Relaxed structures: Sc3CuO6

Biaxial strain was applied to Sc3CuO6 in the (010) plane. Positive strain is tensile. Indices refer to the conventional cell of the ordered crystal (P-1). The atoms and the rest of the lattice relaxed, so that the only stress is the imposed one.

Sc3CuO6 (P-1), relaxed in r2SCAN (our DFT code):
{"group": "P-1", "cell": {"a": 3.259, "b": 5.135, "c": 6.605, "alpha": 89.47, "beta": 77.93, "gamma": 88.03}, "sites": [["Cu", "1b", 0, 0, 0.5], ["O", "2i", 0.1253, 0.1857, 0.712], ["O", "2i", 0.1658, 0.6859, 0.6004], ["O", "2i", 0.4686, 0.2578, 0.0358], ["Sc", "1a", 0, 0, 0], ["Sc", "2i", 0.3869, 0.5344, 0.2656]]}

Sc3CuO6 (P-1), relaxed in PBEsol (our DFT code):
{"group": "P-1", "cell": {"a": 3.25, "b": 5.117, "c": 6.566, "alpha": 89.44, "beta": 77.87, "gamma": 87.93}, "sites": [["Cu", "1b", 0, 0, 0.5], ["O", "2i", 0.1288, 0.1868, 0.7119], ["O", "2i", 0.1648, 0.6844, 0.6013], ["O", "2i", 0.4689, 0.2577, 0.0347], ["Sc", "1a", 0, 0, 0], ["Sc", "2i", 0.3866, 0.5349, 0.2654]]}

Sc3CuO6 (P-1), relaxed in LDA (CP2K):
{"group": "P-1", "cell": {"a": 3.219, "b": 5.084, "c": 6.508, "alpha": 89.4, "beta": 77.68, "gamma": 87.93}, "sites": [["Cu", "1b", 0, 0, 0.5], ["O", "2i", 0.1329, 0.1875, 0.7123], ["O", "2i", 0.1663, 0.6827, 0.6013], ["O", "2i", 0.4691, 0.2577, 0.0345], ["Sc", "1a", 0, 0, 0], ["Sc", "2i", 0.3855, 0.5352, 0.2653]]}

Sc3CuO6 (P-1), -1.5% biaxial strain in the (010) plane, relaxed in r2SCAN (our DFT code):
{"group": "P-1", "cell": {"a": 3.21, "b": 5.178, "c": 6.506, "alpha": 89.37, "beta": 77.93, "gamma": 87.65}, "sites": [["Cu", "1b", 0, 0, 0.5], ["O", "2i", 0.1347, 0.1847, 0.7102], ["O", "2i", 0.165, 0.6863, 0.6017], ["O", "2i", 0.4682, 0.2586, 0.0347], ["Sc", "1a", 0, 0, 0], ["Sc", "2i", 0.3849, 0.5352, 0.2656]]}

Sc3CuO6 (P-1), -1.5% biaxial strain in the (010) plane, relaxed in PBEsol (our DFT code):
{"group": "P-1", "cell": {"a": 3.201, "b": 5.163, "c": 6.467, "alpha": 89.34, "beta": 77.87, "gamma": 87.51}, "sites": [["Cu", "1b", 0, 0, 0.5], ["O", "2i", 0.1382, 0.1858, 0.7101], ["O", "2i", 0.1643, 0.685, 0.6024], ["O", "2i", 0.468, 0.2585, 0.0338], ["Sc", "1a", 0, 0, 0], ["Sc", "2i", 0.3845, 0.5357, 0.2655]]}

Sc3CuO6 (P-1), -1.5% biaxial strain in the (010) plane, relaxed in LDA (CP2K):
{"group": "P-1", "cell": {"a": 3.171, "b": 5.131, "c": 6.41, "alpha": 89.32, "beta": 77.67, "gamma": 87.46}, "sites": [["Cu", "1b", 0, 0, 0.5], ["O", "2i", 0.1425, 0.1865, 0.7104], ["O", "2i", 0.1656, 0.6833, 0.6024], ["O", "2i", 0.4679, 0.2585, 0.0337], ["Sc", "1a", 0, 0, 0], ["Sc", "2i", 0.3833, 0.5359, 0.2655]]}

Sc3CuO6 (P-1), +1.5% biaxial strain in the (010) plane, relaxed in r2SCAN (our DFT code):
{"group": "P-1", "cell": {"a": 3.308, "b": 5.094, "c": 6.704, "alpha": 89.62, "beta": 77.93, "gamma": 88.29}, "sites": [["Cu", "1b", 0, 0, 0.5], ["O", "2i", 0.1165, 0.1865, 0.7138], ["O", "2i", 0.1665, 0.6853, 0.5989], ["O", "2i", 0.4681, 0.257, 0.0375], ["Sc", "1a", 0, 0, 0], ["Sc", "2i", 0.3885, 0.5336, 0.2658]]}

Sc3CuO6 (P-1), +1.5% biaxial strain in the (010) plane, relaxed in PBEsol (our DFT code):
{"group": "P-1", "cell": {"a": 3.298, "b": 5.074, "c": 6.664, "alpha": 89.56, "beta": 77.87, "gamma": 88.24}, "sites": [["Cu", "1b", 0, 0, 0.5], ["O", "2i", 0.12, 0.1874, 0.7137], ["O", "2i", 0.1652, 0.6836, 0.6001], ["O", "2i", 0.4688, 0.257, 0.036], ["Sc", "1a", 0, 0, 0], ["Sc", "2i", 0.3884, 0.5342, 0.2654]]}

Sc3CuO6 (P-1), +1.5% biaxial strain in the (010) plane, relaxed in LDA (CP2K):
{"group": "P-1", "cell": {"a": 3.267, "b": 5.039, "c": 6.605, "alpha": 89.5, "beta": 77.67, "gamma": 88.28}, "sites": [["Cu", "1b", 0, 0, 0.5], ["O", "2i", 0.1239, 0.1883, 0.7142], ["O", "2i", 0.1667, 0.6819, 0.6001], ["O", "2i", 0.4694, 0.257, 0.0357], ["Sc", "1a", 0, 0, 0], ["Sc", "2i", 0.3874, 0.5345, 0.2652]]}

Sc3CuO6 (P-1), +3% biaxial strain in the (010) plane, relaxed in r2SCAN (our DFT code):
{"group": "P-1", "cell": {"a": 3.357, "b": 5.055, "c": 6.804, "alpha": 89.84, "beta": 77.93, "gamma": 88.46}, "sites": [["Cu", "1b", 0, 0, 0.5], ["O", "2i", 0.1081, 0.1871, 0.7158], ["O", "2i", 0.1678, 0.6846, 0.597], ["O", "2i", 0.4664, 0.2561, 0.0401], ["Sc", "1a", 0, 0, 0], ["Sc", "2i", 0.3897, 0.5326, 0.2664]]}

Sc3CuO6 (P-1), +3% biaxial strain in the (010) plane, relaxed in PBEsol (our DFT code):
{"group": "P-1", "cell": {"a": 3.347, "b": 5.032, "c": 6.763, "alpha": 89.73, "beta": 77.87, "gamma": 88.45}, "sites": [["Cu", "1b", 0, 0, 0.5], ["O", "2i", 0.1116, 0.1879, 0.7156], ["O", "2i", 0.1656, 0.6827, 0.5987], ["O", "2i", 0.4678, 0.2562, 0.0381], ["Sc", "1a", 0, 0, 0], ["Sc", "2i", 0.3898, 0.5333, 0.2656]]}

Sc3CuO6 (P-1), +3% biaxial strain in the (010) plane, relaxed in LDA (CP2K):
{"group": "P-1", "cell": {"a": 3.316, "b": 4.995, "c": 6.703, "alpha": 89.63, "beta": 77.67, "gamma": 88.52}, "sites": [["Cu", "1b", 0, 0, 0.5], ["O", "2i", 0.1158, 0.1887, 0.716], ["O", "2i", 0.167, 0.6809, 0.5989], ["O", "2i", 0.4687, 0.2561, 0.0375], ["Sc", "1a", 0, 0, 0], ["Sc", "2i", 0.3889, 0.5338, 0.2653]]}

Sc3CuO6 (P-1), +3% biaxial strain in the (010) plane, other dimensions held, relaxed in r2SCAN (our DFT code):
{"group": "P-1", "cell": {"a": 3.357, "b": 5.136, "c": 6.804, "alpha": 89.46, "beta": 77.93, "gamma": 87.97}, "sites": [["Cu", "1b", 0, 0, 0.5], ["O", "2i", 0.1079, 0.1859, 0.715], ["O", "2i", 0.1647, 0.6841, 0.5978], ["O", "2i", 0.465, 0.2566, 0.0386], ["Sc", "1a", 0, 0, 0], ["Sc", "2i", 0.3889, 0.5321, 0.2657]]}

Sc3CuO6 (P-1), +3% biaxial strain in the (010) plane, other dimensions held, relaxed in PBEsol (our DFT code):
{"group": "P-1", "cell": {"a": 3.347, "b": 5.118, "c": 6.763, "alpha": 89.42, "beta": 77.87, "gamma": 87.87}, "sites": [["Cu", "1b", 0, 0, 0.5], ["O", "2i", 0.1113, 0.1868, 0.7149], ["O", "2i", 0.1626, 0.6823, 0.5992], ["O", "2i", 0.4658, 0.2567, 0.0369], ["Sc", "1a", 0, 0, 0], ["Sc", "2i", 0.3894, 0.5329, 0.2651]]}

Sc3CuO6 (P-1), +3% biaxial strain in the (010) plane, other dimensions held, relaxed in LDA (CP2K):
{"group": "P-1", "cell": {"a": 3.316, "b": 5.084, "c": 6.703, "alpha": 89.38, "beta": 77.67, "gamma": 87.87}, "sites": [["Cu", "1b", 0, 0, 0.5], ["O", "2i", 0.1159, 0.1877, 0.7153], ["O", "2i", 0.1639, 0.6804, 0.5992], ["O", "2i", 0.4664, 0.2567, 0.0364], ["Sc", "1a", 0, 0, 0], ["Sc", "2i", 0.3889, 0.5335, 0.2649]]}
